Relaxed structures from a DFT study of Ni at the coincidence interface of Ru(0001) with β-Si3N4(0001)

They can include metastable forms and reference structures, such as a clean host or a free molecule. Learned potentials proposed many of the starting structures, and made any amorphous part.

A periodic cell (N96NiRu149Si72), relaxed in r2SCAN with the first 67 atoms held:
318
Lattice="13.5215 0 0 -6.7608 11.71 0 0 0 24.551" pbc="T T T"
Ru 2.24 0.791 0.638
Ru 4.955 5.45 0.638
Ru -3.128 5.488 0.618
Ru -0.438 5.472 0.638
Ru 6.314 7.772 0.618
Ru -3.189 10.163 0.618
Ru 4.944 0.763 0.735
Ru -0.457 0.888 0.662
Ru -1.814 3.144 0.735
Ru 6.22 3.066 0.662
Ru 9.002 3.11 0.68
Ru 7.588 5.405 0.707
Ru -1.715 7.775 0.707
Ru 0.995 7.759 0.662
Ru 3.627 7.806 0.735
Ru -0.434 10.147 0.68
Ru -5.877 10.243 0.707
Ru 4.95 10.166 0.68
Ru 7.614 0.785 0.839
Ru 10.392 0.82 0.839
Ru 3.578 3.05 0.823
Ru 0.849 3.183 0.823
Ru 2.329 5.48 0.823
Ru -4.508 7.808 0.788
Ru 2.273 10.108 0.839
N 11.282 1.07 21.818
N 2.063 1.39 21.819
N 6.953 1.432 21.818
N 4.525 4.998 21.819
N 0.169 5.326 21.819
N 8.827 5.316 21.804
N -2.257 8.893 21.804
N 2.044 9.211 21.818
N 6.948 9.215 21.804
Si 9.543 3.704 21.879
Si -1.563 5.524 21.944
Si 5.563 6.399 21.944
Si 5.194 9.401 21.879
Si -1.219 10.318 21.879
Si -4.003 11.5 21.944
N 4.497 0.027 22.009
Si 5.221 1.648 21.953
Si -1.186 2.462 21.953
N -2.228 3.9 22.009
Si 2.723 7.603 21.953
N 4.488 7.787 22.009
N 9.013 0.001 23.216
Si 10.805 0.17 23.215
Si 7.971 1.469 23.215
N 8.974 2.833 23.203
N 2.252 3.904 23.213
Si 8.375 6.158 23.232
N -4.508 7.808 23.184
Si -2.761 8.08 23.232
Si 7.904 9.185 23.232
Si 1.502 10.075 23.215
N -0.181 10.261 23.203
N 4.724 10.329 23.203
Si 1.597 2.174 23.281
Si 4.079 4.202 23.281
Si 1.082 5.337 23.281
N -0.166 2.264 23.372
N 4.882 2.631 23.372
N -2.109 6.414 23.38
N 6.606 6.427 23.38
N 2.041 6.818 23.372
N -4.501 10.583 23.38
Ru 10.342 3.922 2.738
Ru 4.984 8.604 2.744
Ru -1.803 10.902 2.738
Ru 0.916 1.543 2.781
Ru 3.598 1.51 2.809
Ru 6.292 1.571 2.789
Ru 11.736 1.579 2.79
Ru -0.491 3.94 2.809
Ru 2.255 3.906 2.821
Ru 4.97 3.929 2.782
Ru 7.652 3.892 2.765
Ru -1.824 6.236 2.845
Ru 0.88 6.246 2.781
Ru 9.014 6.203 2.759
Ru 3.66 6.265 2.807
Ru 6.315 6.272 2.845
Ru -3.115 8.609 2.76
Ru -0.43 8.589 2.765
Ru 2.259 8.569 2.787
Ru 7.627 8.615 2.758
Ru -4.488 10.917 2.847
Ru 6.302 10.948 2.762
Ru 8.996 1.584 2.867
Ru 0.898 10.903 2.866
Ru 3.634 10.941 2.864
Ru -0.451 0.785 4.931
Ru 2.252 0.779 4.914
Ru 4.964 0.774 4.937
Ru 7.65 0.78 4.939
Ru 10.372 0.796 4.938
Ru 0.89 3.119 4.929
Ru 3.619 3.119 4.931
Ru 6.312 3.123 4.932
Ru 9.018 3.146 4.926
Ru 11.71 3.123 4.939
Ru -0.451 5.471 4.912
Ru 2.256 5.48 4.93
Ru 4.964 5.466 4.922
Ru 7.667 5.458 4.91
Ru 10.359 5.455 4.926
Ru -4.505 7.809 4.907
Ru -1.798 7.817 4.905
Ru 0.904 7.808 4.929
Ru 3.61 7.818 4.936
Ru 6.305 7.822 4.924
Ru -3.142 10.149 4.924
Ru -0.469 10.144 4.928
Ru 2.264 10.138 4.945
Ru 4.974 10.138 4.926
Ru 7.654 10.152 4.92
Ru -3.168 8.588 7.046
Ru 7.678 8.579 7.039
Ru 0.904 1.571 7.098
Ru 3.615 1.588 7.098
Ru 6.319 1.587 7.094
Ru 9.028 1.566 7.096
Ru 11.743 1.553 7.103
Ru -0.43 3.894 7.097
Ru 2.259 3.91 7.051
Ru 4.959 3.908 7.096
Ru 7.677 3.904 7.072
Ru 10.379 3.889 7.075
Ru 0.912 6.248 7.096
Ru 3.592 6.247 7.095
Ru 6.323 6.245 7.086
Ru -1.795 6.258 7.083
Ru 9.025 6.263 7.054
Ru -0.448 8.602 7.067
Ru 2.242 8.582 7.093
Ru 4.942 8.591 7.08
Ru -4.509 10.932 7.089
Ru -1.79 10.95 7.074
Ru 0.904 10.938 7.093
Ru 3.613 10.929 7.097
Ru 6.304 10.927 7.066
Ru 6.311 7.844 9.147
Ru 2.255 0.813 9.163
Ru 7.671 0.799 9.221
Ru 10.386 0.774 9.221
Ru 4.97 0.86 9.215
Ru -1.736 3.085 9.216
Ru 9.02 3.114 9.217
Ru -0.422 5.459 9.166
Ru 4.94 5.462 9.17
Ru 7.736 5.457 9.157
Ru 10.36 5.47 9.151
Ru -4.505 7.808 9.229
Ru 0.862 7.808 9.244
Ru 3.562 7.793 9.227
Ru -1.824 7.873 9.153
Ru -3.147 10.138 9.153
Ru 2.246 10.148 9.226
Ru 4.952 10.12 9.229
Ru 7.622 10.097 9.165
Ru -0.442 10.162 9.214
Ru -0.423 0.742 9.253
Ru 0.911 3.096 9.273
Ru 3.642 3.148 9.269
Ru 6.335 3.17 9.251
Ru 2.236 5.497 9.273
Ru -1.835 6.284 11.111
Ru 6.37 6.291 11.104
Ru -4.508 10.891 11.106
Ru 10.506 3.913 11.223
Ru -1.872 11.049 11.223
Ru 11.736 1.418 11.293
Ru 9.055 1.497 11.273
Ru 6.439 1.651 11.29
Ru 2.271 3.934 11.267
Ru 7.686 4.025 11.339
Ru 9.059 6.197 11.314
Ni 4.869 8.486 11.262
Ru -3.133 8.646 11.313
Ru -0.539 8.573 11.327
Ru 7.613 8.584 11.313
Ru 2.11 8.657 11.286
Ru 3.561 10.93 11.28
Ru 0.934 10.985 11.27
Ru 0.969 1.501 11.358
Ru 3.565 1.662 11.386
Ru -0.335 3.905 11.39
Ru 4.984 4.007 11.359
Ru 0.825 6.229 11.366
Ru 3.558 6.185 11.391
Ru 6.381 10.839 11.353
N 2.101 1.389 13.221
N 4.514 5.026 13.221
N 0.145 5.292 13.223
N 8.661 5.285 13.222
N -2.16 8.768 13.225
N 6.989 9.356 13.205
Si 5.268 9.541 13.24
N 11.301 1.219 13.32
N 6.816 1.38 13.323
Si 5.107 1.545 13.329
Si -1.218 2.615 13.328
Si 9.369 3.72 13.306
Si -1.59 5.59 13.283
Si 5.64 6.378 13.271
Si 2.84 7.55 13.321
N 4.616 7.863 13.259
N 2.162 9.124 13.319
Si -1.153 10.158 13.308
Si -4.047 11.449 13.281
N 11.131 3.979 13.358
N -2.253 11.56 13.36
N 2.252 3.904 14.515
N 9.012 0 14.551
Si 10.766 0.246 14.618
Si 7.915 1.388 14.628
Si 1.566 2.295 14.615
Si 3.99 4.113 14.616
Si 1.197 5.298 14.618
Si 8.275 6.207 14.635
N 9.006 7.809 14.57
Si -2.761 7.973 14.638
Si 7.981 9.244 14.626
Si 1.597 10.068 14.627
N -0.18 2.519 14.721
N 4.667 2.49 14.723
N 8.928 2.83 14.706
N -2.051 6.392 14.746
N 6.551 6.39 14.74
N 2.26 6.701 14.72
N -0.159 10.222 14.707
N 4.738 10.348 14.677
N -4.523 10.647 14.738
N 4.512 0 16.108
N 11.271 1.047 16.107
N 2.018 1.431 16.094
N 6.969 1.421 16.114
Si 5.218 1.621 16.142
Si -1.209 2.469 16.139
Si 9.494 3.711 16.115
N 11.26 3.891 16.109
N 4.508 4.938 16.094
N 0.224 5.339 16.096
N 8.777 5.329 16.087
Si -1.539 5.507 16.143
Si 5.532 6.381 16.138
Si 2.74 7.615 16.137
N 4.495 7.814 16.085
N -2.251 8.845 16.09
N 2.038 9.23 16.113
N 6.979 9.247 16.081
Si 5.221 9.435 16.095
Si -1.206 10.273 16.116
Si -4.01 11.529 16.139
N 9.012 -0.001 17.528
Si 10.77 0.19 17.533
Si 7.965 1.424 17.538
Si 1.535 2.287 17.536
N 2.251 3.903 17.518
Si 4.008 4.092 17.537
Si 1.209 5.331 17.537
Si 8.292 6.192 17.525
N 9.01 7.807 17.514
Si -2.754 7.993 17.527
Si 7.969 9.236 17.521
Si 1.539 10.091 17.537
N 4.742 10.288 17.541
N -0.223 2.458 17.578
N 4.738 2.483 17.58
N 8.993 2.866 17.552
N -2.019 6.38 17.577
N 6.528 6.363 17.573
N 2.238 6.768 17.577
N -0.223 10.261 17.552
N -4.524 10.678 17.574
N 4.502 0.002 19.027
N 11.286 1.033 18.977
N 2.014 1.423 18.98
N 6.979 1.451 18.981
Si 5.218 1.62 19.026
Si -1.21 2.474 19.024
Si 9.51 3.715 18.988
N -2.253 3.904 19.027
N 4.518 4.939 18.981
N 0.221 5.35 18.982
N 8.772 5.326 18.965
Si -1.54 5.519 19.022
Si 5.545 6.378 19.019
Si 2.745 7.615 19.024
N 4.503 7.804 19.021
N -2.242 8.841 18.966
N 2.011 9.224 18.98
N 6.981 9.254 18.962
Si 5.218 9.421 18.981
Si -1.216 10.285 18.988
Si -4.015 11.522 19.02
N 9.013 0 20.438
Si 10.776 0.18 20.406
Si 7.975 1.437 20.408
Si 1.537 2.286 20.417
N 9.017 2.867 20.419
N 2.252 3.904 20.44
Si 4.01 4.094 20.418
Si 1.208 5.332 20.417
Si 8.295 6.195 20.396
N 9.012 7.807 20.416
Si -2.754 7.993 20.397
Si 7.973 9.235 20.394
Si 1.527 10.093 20.407
N -0.233 10.281 20.419
N 4.732 10.272 20.415
N -0.218 2.462 20.469
N 4.735 2.486 20.47
N -2.031 6.382 20.466
N 6.538 6.374 20.464
N 2.239 6.763 20.469
N -4.514 10.667 20.465

A periodic cell (N96NiRu149Si72), relaxed in r2SCAN with the first 67 atoms held:
318
Lattice="13.5215 0 0 -6.7608 11.71 0 0 0 24.551" pbc="T T T"
Ru 2.24 0.791 0.638
Ru 4.955 5.45 0.638
Ru -3.128 5.488 0.618
Ru -0.438 5.472 0.638
Ru 6.314 7.772 0.618
Ru -3.189 10.163 0.618
Ru 4.944 0.763 0.735
Ru -0.457 0.888 0.662
Ru -1.814 3.144 0.735
Ru 6.22 3.066 0.662
Ru 9.002 3.11 0.68
Ru 7.588 5.405 0.707
Ru -1.715 7.775 0.707
Ru 0.995 7.759 0.662
Ru 3.627 7.806 0.735
Ru -0.434 10.147 0.68
Ru -5.877 10.243 0.707
Ru 4.95 10.166 0.68
Ru 7.614 0.785 0.839
Ru 10.392 0.82 0.839
Ru 3.578 3.05 0.823
Ru 0.849 3.183 0.823
Ru 2.329 5.48 0.823
Ru -4.508 7.808 0.788
Ru 2.273 10.108 0.839
N 11.282 1.07 21.818
N 2.063 1.39 21.819
N 6.953 1.432 21.818
N 4.525 4.998 21.819
N 0.169 5.326 21.819
N 8.827 5.316 21.804
N -2.257 8.893 21.804
N 2.044 9.211 21.818
N 6.948 9.215 21.804
Si 9.543 3.704 21.879
Si -1.563 5.524 21.944
Si 5.563 6.399 21.944
Si 5.194 9.401 21.879
Si -1.219 10.318 21.879
Si -4.003 11.5 21.944
N 4.497 0.027 22.009
Si 5.221 1.648 21.953
Si -1.186 2.462 21.953
N -2.228 3.9 22.009
Si 2.723 7.603 21.953
N 4.488 7.787 22.009
N 9.013 0.001 23.216
Si 10.805 0.17 23.215
Si 7.971 1.469 23.215
N 8.974 2.833 23.203
N 2.252 3.904 23.213
Si 8.375 6.158 23.232
N -4.508 7.808 23.184
Si -2.761 8.08 23.232
Si 7.904 9.185 23.232
Si 1.502 10.075 23.215
N -0.181 10.261 23.203
N 4.724 10.329 23.203
Si 1.597 2.174 23.281
Si 4.079 4.202 23.281
Si 1.082 5.337 23.281
N -0.166 2.264 23.372
N 4.882 2.631 23.372
N -2.109 6.414 23.38
N 6.606 6.427 23.38
N 2.041 6.818 23.372
N -4.501 10.583 23.38
Ru 10.338 3.919 2.737
Ru 4.983 8.601 2.737
Ru -1.806 10.899 2.737
Ru 0.914 1.54 2.775
Ru 3.594 1.507 2.807
Ru 6.287 1.567 2.789
Ru 11.733 1.575 2.786
Ru -0.495 3.939 2.812
Ru 2.252 3.904 2.82
Ru 4.965 3.923 2.781
Ru 7.648 3.889 2.764
Ru -1.829 6.234 2.841
Ru 0.875 6.243 2.778
Ru 9.009 6.2 2.758
Ru 3.653 6.262 2.812
Ru 6.309 6.269 2.844
Ru -3.118 8.607 2.758
Ru -0.434 8.586 2.766
Ru 2.255 8.566 2.787
Ru 7.622 8.611 2.758
Ru -4.489 10.915 2.844
Ru 6.298 10.945 2.764
Ru 8.991 1.58 2.864
Ru 0.892 10.9 2.864
Ru 3.631 10.938 2.864
Ru 2.244 0.774 4.91
Ru 4.955 0.768 4.937
Ru 7.64 0.775 4.934
Ru 10.361 0.788 4.933
Ru 13.062 0.776 4.93
Ru 0.881 3.112 4.921
Ru 3.61 3.112 4.931
Ru 6.302 3.116 4.929
Ru 9.007 3.139 4.924
Ru 11.699 3.118 4.932
Ru -0.461 5.468 4.912
Ru 2.245 5.474 4.934
Ru 4.956 5.46 4.914
Ru 7.659 5.453 4.907
Ru 10.351 5.451 4.924
Ru -1.807 7.813 4.904
Ru 0.897 7.802 4.928
Ru 3.601 7.811 4.937
Ru 6.297 7.815 4.924
Ru 9.008 7.803 4.906
Ru -3.149 10.143 4.923
Ru -0.477 10.138 4.928
Ru 2.255 10.131 4.935
Ru 4.967 10.13 4.925
Ru 7.645 10.145 4.906
Ru 2.244 3.9 7.047
Ru 9.011 6.256 7.047
Ru -3.178 8.58 7.049
Ru 7.665 8.57 7.045
Ru 11.726 1.531 7.076
Ru 0.894 1.554 7.077
Ru 3.603 1.58 7.102
Ru 6.305 1.579 7.096
Ru 9.01 1.556 7.091
Ru -0.445 3.888 7.09
Ru 4.943 3.895 7.094
Ru 7.662 3.895 7.07
Ru 10.361 3.881 7.072
Ru 0.895 6.239 7.094
Ru 3.575 6.233 7.101
Ru 6.307 6.235 7.084
Ru -1.808 6.253 7.083
Ru -0.461 8.592 7.074
Ru 2.225 8.571 7.095
Ru 4.932 8.582 7.074
Ru -4.522 10.925 7.083
Ru -1.806 10.94 7.074
Ru 0.89 10.928 7.09
Ru 3.595 10.916 7.091
Ru 6.294 10.916 7.07
Ru 10.342 5.466 9.146
Ru 2.238 0.804 9.164
Ru 4.952 0.848 9.216
Ru 7.655 0.785 9.218
Ru 10.363 0.757 9.216
Ru -1.761 3.067 9.157
Ru 0.878 3.085 9.222
Ru 9.005 3.102 9.21
Ru -0.444 5.433 9.173
Ru 4.923 5.444 9.168
Ru 7.719 5.448 9.157
Ru 3.523 7.764 9.218
Ru 6.309 7.808 9.151
Ru 9.001 7.8 9.23
Ru -1.841 7.869 9.153
Ru -3.172 10.129 9.156
Ru 2.228 10.129 9.223
Ru 4.935 10.141 9.214
Ru 7.612 10.089 9.153
Ru -0.455 10.154 9.215
Ru 13.08 0.739 9.25
Ru 3.616 3.136 9.276
Ru 6.314 3.159 9.252
Ru 2.199 5.474 9.278
Ru 0.841 7.788 9.251
Ru -1.856 6.286 11.11
Ru 6.355 6.255 11.112
Ru -4.539 10.899 11.115
Ni -0.413 3.799 11.25
Ru 10.54 3.904 11.201
Ru 4.888 8.457 11.224
Ru -1.889 11.031 11.22
Ru 11.716 1.418 11.293
Ru 9.03 1.498 11.269
Ru 6.425 1.639 11.288
Ru 2.191 3.888 11.261
Ru 7.697 3.99 11.325
Ru 9.04 6.184 11.31
Ru -3.132 8.622 11.309
Ru -0.569 8.572 11.336
Ru 2.105 8.62 11.293
Ru 7.594 8.582 11.309
Ru 6.367 10.837 11.332
Ru 3.54 10.925 11.269
Ru 0.926 10.968 11.269
Ru 0.946 1.509 11.366
Ru 3.54 1.656 11.392
Ru 4.953 3.981 11.355
Ru 3.525 6.141 11.406
Ru 0.786 6.165 11.384
N 2.116 1.408 13.219
N 4.511 5.042 13.222
N 8.704 5.285 13.228
N -2.134 8.769 13.22
N 7.019 9.373 13.222
N 11.318 1.224 13.326
N 6.828 1.395 13.32
Si 5.116 1.558 13.328
Si -1.172 2.597 13.295
Si 9.44 3.733 13.299
N 11.217 3.985 13.315
N 0.211 5.446 13.283
Si -1.511 5.605 13.278
Si 5.644 6.389 13.285
Si 2.892 7.563 13.346
N 2.163 9.117 13.325
Si 5.31 9.544 13.31
Si -1.14 10.171 13.312
Si -4.04 11.461 13.282
N 4.654 7.893 13.362
N -2.244 11.569 13.359
N 9.026 0.008 14.548
N 2.264 3.928 14.532
Si 10.777 0.263 14.627
Si 7.937 1.405 14.62
Si 1.589 2.318 14.618
Si 3.999 4.129 14.621
Si 1.235 5.353 14.65
Si 8.301 6.208 14.637
N -4.492 7.813 14.573
Si -2.736 7.97 14.634
Si 8.011 9.252 14.637
Si 1.611 10.072 14.629
N -0.156 2.531 14.706
N 4.677 2.503 14.722
N 8.971 2.839 14.694
N -2.039 6.388 14.74
N 6.575 6.383 14.743
N -0.145 10.232 14.709
N 4.76 10.374 14.708
N -4.502 10.66 14.743
N 2.327 6.72 14.753
N 4.531 0.011 16.11
N 11.284 1.066 16.111
N 2.036 1.444 16.095
N 6.989 1.442 16.107
Si 5.236 1.634 16.139
Si -1.19 2.484 16.128
Si 9.517 3.719 16.113
N -2.24 3.903 16.103
N 4.529 4.948 16.1
N 8.795 5.334 16.092
N 0.244 5.361 16.113
Si -1.519 5.519 16.141
Si 5.557 6.389 16.145
N 4.529 7.83 16.123
N -2.233 8.85 16.087
N 2.059 9.243 16.12
N 7.002 9.257 16.088
Si 5.246 9.449 16.119
Si -1.191 10.28 16.118
Si -3.991 11.543 16.143
Si 2.776 7.633 16.161
N 9.025 0.01 17.529
Si 10.784 0.204 17.536
Si 7.979 1.436 17.535
Si 1.549 2.298 17.537
N 9.01 2.874 17.55
N 2.265 3.913 17.526
Si 4.023 4.101 17.538
Si 1.225 5.343 17.549
Si 8.309 6.197 17.529
N -4.497 7.813 17.517
Si -2.739 7.999 17.525
Si 7.986 9.243 17.527
Si 1.553 10.102 17.542
N -0.21 2.467 17.574
N 4.752 2.491 17.579
N -2.007 6.387 17.577
N 6.547 6.367 17.582
N 2.257 6.778 17.591
N -0.21 10.269 17.555
N 4.758 10.304 17.554
N -4.508 10.687 17.576
N 4.511 0.008 19.029
N 11.294 1.042 18.981
N 2.023 1.429 18.982
N 6.988 1.457 18.977
Si 5.227 1.625 19.024
Si -1.2 2.482 19.021
Si 9.521 3.72 18.988
N -2.243 3.91 19.026
N 4.529 4.945 18.985
N 8.784 5.33 18.969
N 0.23 5.356 18.987
Si -1.531 5.526 19.021
Si 5.556 6.384 19.023
Si 2.757 7.623 19.034
N 4.515 7.811 19.034
N -2.233 8.846 18.966
N 2.022 9.232 18.985
N 6.992 9.26 18.964
Si 5.229 9.428 18.988
Si -1.207 10.29 18.989
Si -4.005 11.529 19.022
N 9.017 0.005 20.439
Si 10.78 0.185 20.405
Si 7.979 1.441 20.407
Si 1.541 2.289 20.418
N 9.022 2.87 20.418
N 2.256 3.907 20.443
Si 4.015 4.097 20.417
Si 1.212 5.334 20.422
Si 8.3 6.197 20.397
N -4.505 7.81 20.417
Si -2.75 7.995 20.395
Si 7.979 9.237 20.397
Si 1.531 10.098 20.41
N -0.228 10.284 20.421
N 4.737 10.278 20.419
N -0.214 2.466 20.47
N 4.74 2.488 20.469
N -2.027 6.384 20.466
N 6.544 6.377 20.469
N 2.244 6.766 20.473
N -4.509 10.669 20.465

A periodic cell (N96NiRu149Si72), relaxed in r2SCAN with the first 67 atoms held:
318
Lattice="13.5215 0 0 -6.7608 11.71 0 0 0 24.551" pbc="T T T"
Ru 2.24 0.791 0.638
Ru 4.955 5.45 0.638
Ru -3.128 5.488 0.618
Ru -0.438 5.472 0.638
Ru 6.314 7.772 0.618
Ru -3.189 10.163 0.618
Ru 4.944 0.763 0.735
Ru -0.457 0.888 0.662
Ru -1.814 3.144 0.735
Ru 6.22 3.066 0.662
Ru 9.002 3.11 0.68
Ru 7.588 5.405 0.707
Ru -1.715 7.775 0.707
Ru 0.995 7.759 0.662
Ru 3.627 7.806 0.735
Ru -0.434 10.147 0.68
Ru -5.877 10.243 0.707
Ru 4.95 10.166 0.68
Ru 7.614 0.785 0.839
Ru 10.392 0.82 0.839
Ru 3.578 3.05 0.823
Ru 0.849 3.183 0.823
Ru 2.329 5.48 0.823
Ru -4.508 7.808 0.788
Ru 2.273 10.108 0.839
N 11.282 1.07 21.818
N 2.063 1.39 21.819
N 6.953 1.432 21.818
N 4.525 4.998 21.819
N 0.169 5.326 21.819
N 8.827 5.316 21.804
N -2.257 8.893 21.804
N 2.044 9.211 21.818
N 6.948 9.215 21.804
Si 9.543 3.704 21.879
Si -1.563 5.524 21.944
Si 5.563 6.399 21.944
Si 5.194 9.401 21.879
Si -1.219 10.318 21.879
Si -4.003 11.5 21.944
N 4.497 0.027 22.009
Si 5.221 1.648 21.953
Si -1.186 2.462 21.953
N -2.228 3.9 22.009
Si 2.723 7.603 21.953
N 4.488 7.787 22.009
N 9.013 0.001 23.216
Si 10.805 0.17 23.215
Si 7.971 1.469 23.215
N 8.974 2.833 23.203
N 2.252 3.904 23.213
Si 8.375 6.158 23.232
N -4.508 7.808 23.184
Si -2.761 8.08 23.232
Si 7.904 9.185 23.232
Si 1.502 10.075 23.215
N -0.181 10.261 23.203
N 4.724 10.329 23.203
Si 1.597 2.174 23.281
Si 4.079 4.202 23.281
Si 1.082 5.337 23.281
N -0.166 2.264 23.372
N 4.882 2.631 23.372
N -2.109 6.414 23.38
N 6.606 6.427 23.38
N 2.041 6.818 23.372
N -4.501 10.583 23.38
Ru 10.342 3.92 2.735
Ru 4.985 8.601 2.737
Ru -1.804 10.898 2.738
Ru 0.916 1.539 2.779
Ru 3.595 1.506 2.807
Ru 6.288 1.568 2.785
Ru 11.736 1.575 2.788
Ru -0.493 3.937 2.809
Ru 2.253 3.904 2.821
Ru 4.967 3.924 2.779
Ru 7.65 3.887 2.767
Ru -1.827 6.233 2.846
Ru 0.878 6.243 2.78
Ru 9.013 6.201 2.756
Ru 3.657 6.263 2.81
Ru 6.312 6.269 2.84
Ru -3.116 8.606 2.759
Ru -0.432 8.586 2.764
Ru 2.258 8.565 2.787
Ru 7.625 8.612 2.758
Ru -4.487 10.914 2.845
Ru 6.302 10.945 2.765
Ru 8.994 1.58 2.862
Ru 0.895 10.9 2.864
Ru 3.634 10.937 2.864
Ru 2.249 0.772 4.912
Ru 4.959 0.766 4.936
Ru 7.644 0.774 4.937
Ru 10.371 0.788 4.933
Ru 13.068 0.777 4.927
Ru 0.887 3.111 4.926
Ru 3.614 3.11 4.928
Ru 6.307 3.115 4.923
Ru 9.017 3.137 4.918
Ru 11.708 3.116 4.934
Ru 10.357 5.449 4.929
Ru -0.454 5.465 4.912
Ru 2.253 5.474 4.928
Ru 4.96 5.46 4.917
Ru 7.663 5.453 4.901
Ru -1.802 7.811 4.907
Ru 0.901 7.802 4.929
Ru 3.609 7.812 4.938
Ru 6.303 7.817 4.922
Ru 9.012 7.802 4.906
Ru -3.145 10.14 4.923
Ru -0.471 10.136 4.926
Ru 2.261 10.132 4.934
Ru 4.974 10.13 4.925
Ru 7.65 10.143 4.909
Ru 2.252 3.9 7.048
Ru 9.019 6.254 7.04
Ru -3.173 8.573 7.048
Ru 9.026 1.548 7.082
Ru 11.739 1.539 7.095
Ru 0.899 1.56 7.093
Ru 3.607 1.574 7.098
Ru 6.31 1.573 7.082
Ru -0.436 3.883 7.096
Ru 4.949 3.894 7.085
Ru 7.671 3.892 7.054
Ru 10.38 3.881 7.066
Ru -1.803 6.246 7.086
Ru 0.907 6.239 7.092
Ru 3.587 6.235 7.097
Ru 6.315 6.236 7.072
Ru -0.454 8.59 7.07
Ru 2.234 8.574 7.093
Ru 4.943 8.582 7.076
Ru 7.675 8.566 7.059
Ru -4.514 10.918 7.085
Ru -1.795 10.936 7.073
Ru 0.897 10.926 7.089
Ru 3.605 10.918 7.092
Ru 6.302 10.916 7.073
Ru 7.728 5.426 9.131
Ru 2.246 0.793 9.165
Ru 4.96 0.844 9.209
Ru 7.662 0.791 9.211
Ru 10.38 0.758 9.218
Ru -1.745 3.071 9.211
Ru 9.014 3.105 9.168
Ru 6.332 3.166 9.211
Ru -0.43 5.447 9.164
Ru 4.942 5.44 9.164
Ru 10.339 5.45 9.158
Ru 3.54 7.771 9.217
Ru 6.323 7.799 9.154
Ru 9.006 7.781 9.243
Ru -1.83 7.855 9.157
Ru -3.155 10.121 9.153
Ru -0.447 10.148 9.213
Ru 2.236 10.137 9.22
Ru 4.944 10.14 9.219
Ru 7.621 10.086 9.161
Ru 13.094 0.735 9.252
Ru 0.902 3.087 9.267
Ru 3.631 3.131 9.259
Ru 2.223 5.477 9.268
Ru 0.857 7.797 9.252
Ru 6.387 6.233 11.112
Ru -1.849 6.262 11.108
Ru -4.514 10.87 11.117
Ni 7.738 3.891 11.224
Ru 10.479 3.886 11.227
Ru 4.914 8.445 11.223
Ru -1.873 11.036 11.217
Ru 11.724 1.41 11.291
Ru 9.031 1.517 11.251
Ru 6.43 1.667 11.268
Ru 2.271 3.898 11.26
Ru 9.001 6.128 11.334
Ru -3.126 8.617 11.311
Ru -0.558 8.56 11.332
Ru 2.127 8.647 11.291
Ru 7.6 8.58 11.322
Ru 6.384 10.845 11.339
Ru 3.536 10.935 11.272
Ru 0.925 10.976 11.268
Ru 0.973 1.502 11.355
Ru 3.564 1.649 11.374
Ru -0.361 3.891 11.379
Ru 4.967 3.976 11.355
Ru 0.817 6.21 11.357
Ru 3.545 6.161 11.387
N 2.102 1.404 13.218
N 4.521 5.035 13.219
N 0.148 5.304 13.224
N -2.139 8.775 13.223
N 7.009 9.391 13.227
N 11.318 1.214 13.32
N 6.831 1.394 13.303
Si 5.122 1.563 13.32
Si -1.223 2.621 13.332
Si 9.343 3.805 13.297
N 8.775 5.407 13.291
Si -1.589 5.597 13.288
Si 5.657 6.381 13.284
Si 2.88 7.561 13.333
N 2.177 9.131 13.324
Si 5.296 9.538 13.31
Si -1.142 10.175 13.308
Si -4.04 11.468 13.282
N 11.133 3.985 13.352
N 4.651 7.879 13.357
N -2.244 11.577 13.353
N 2.258 3.917 14.516
N 9.018 0.019 14.55
Si 10.769 0.265 14.627
Si 7.924 1.415 14.615
Si 1.569 2.309 14.616
Si 3.996 4.125 14.616
Si 1.204 5.314 14.617
N -4.495 7.865 14.612
Si -2.742 7.995 14.645
Si 7.998 9.282 14.647
Si 1.608 10.081 14.627
N -0.177 2.53 14.722
N 4.678 2.502 14.717
N 8.915 2.875 14.687
Si 8.311 6.265 14.676
N -2.036 6.412 14.75
N 2.273 6.712 14.724
N -0.149 10.237 14.707
N 4.743 10.372 14.706
N -4.511 10.682 14.746
N 6.575 6.397 14.753
N 4.525 0.017 16.111
N 11.27 1.068 16.113
N 2.026 1.449 16.097
N 6.979 1.438 16.106
Si 5.229 1.637 16.138
Si -1.205 2.487 16.142
Si 9.495 3.735 16.11
N -2.257 3.908 16.106
N 4.516 4.95 16.095
N 0.231 5.351 16.097
N 8.795 5.358 16.113
Si -1.531 5.523 16.144
Si 5.545 6.392 16.145
Si 2.748 7.626 16.143
N 4.504 7.826 16.112
N -2.234 8.862 16.098
N 2.046 9.243 16.115
N 6.984 9.271 16.094
Si 5.226 9.447 16.119
Si -1.194 10.29 16.119
Si -3.997 11.552 16.146
N 9.017 0.012 17.529
Si 10.773 0.205 17.538
Si 7.971 1.438 17.532
Si 1.54 2.3 17.539
N 8.998 2.88 17.546
N 2.257 3.915 17.521
Si 4.014 4.103 17.536
Si 1.214 5.341 17.538
Si 8.299 6.206 17.544
N -4.505 7.823 17.53
Si -2.746 8.006 17.531
Si 7.976 9.251 17.53
Si 1.547 10.103 17.54
N -0.219 2.47 17.581
N 4.745 2.494 17.578
N -2.011 6.393 17.58
N 6.535 6.374 17.584
N 2.241 6.778 17.581
N -0.215 10.275 17.557
N 4.743 10.303 17.555
N -4.514 10.693 17.576
N 4.507 0.011 19.029
N 11.288 1.043 18.982
N 2.018 1.431 18.982
N 6.984 1.46 18.977
Si 5.223 1.628 19.023
Si -1.207 2.483 19.026
Si 9.514 3.722 18.987
N -2.25 3.912 19.027
N 4.521 4.947 18.983
N 8.777 5.332 18.976
N 0.224 5.355 18.982
Si -1.536 5.527 19.022
Si 5.548 6.386 19.025
Si 2.748 7.622 19.027
N 4.506 7.812 19.031
N -2.236 8.85 18.971
N 2.015 9.232 18.982
N 6.984 9.265 18.967
Si 5.221 9.429 18.989
Si -1.21 10.294 18.991
Si -4.009 11.532 19.023
N 9.014 0.004 20.439
Si 10.777 0.185 20.407
Si 7.976 1.441 20.406
Si 1.539 2.29 20.419
N 9.019 2.87 20.417
N 2.253 3.908 20.442
Si 4.012 4.098 20.417
Si 1.209 5.335 20.418
Si 8.296 6.199 20.402
N -4.508 7.812 20.421
Si -2.752 7.996 20.397
Si 7.976 9.239 20.397
Si 1.529 10.097 20.409
N -0.23 10.286 20.422
N 4.733 10.278 20.421
N -0.216 2.466 20.471
N 4.737 2.49 20.47
N -2.029 6.385 20.468
N 6.54 6.379 20.469
N 2.24 6.767 20.47
N -4.512 10.671 20.465
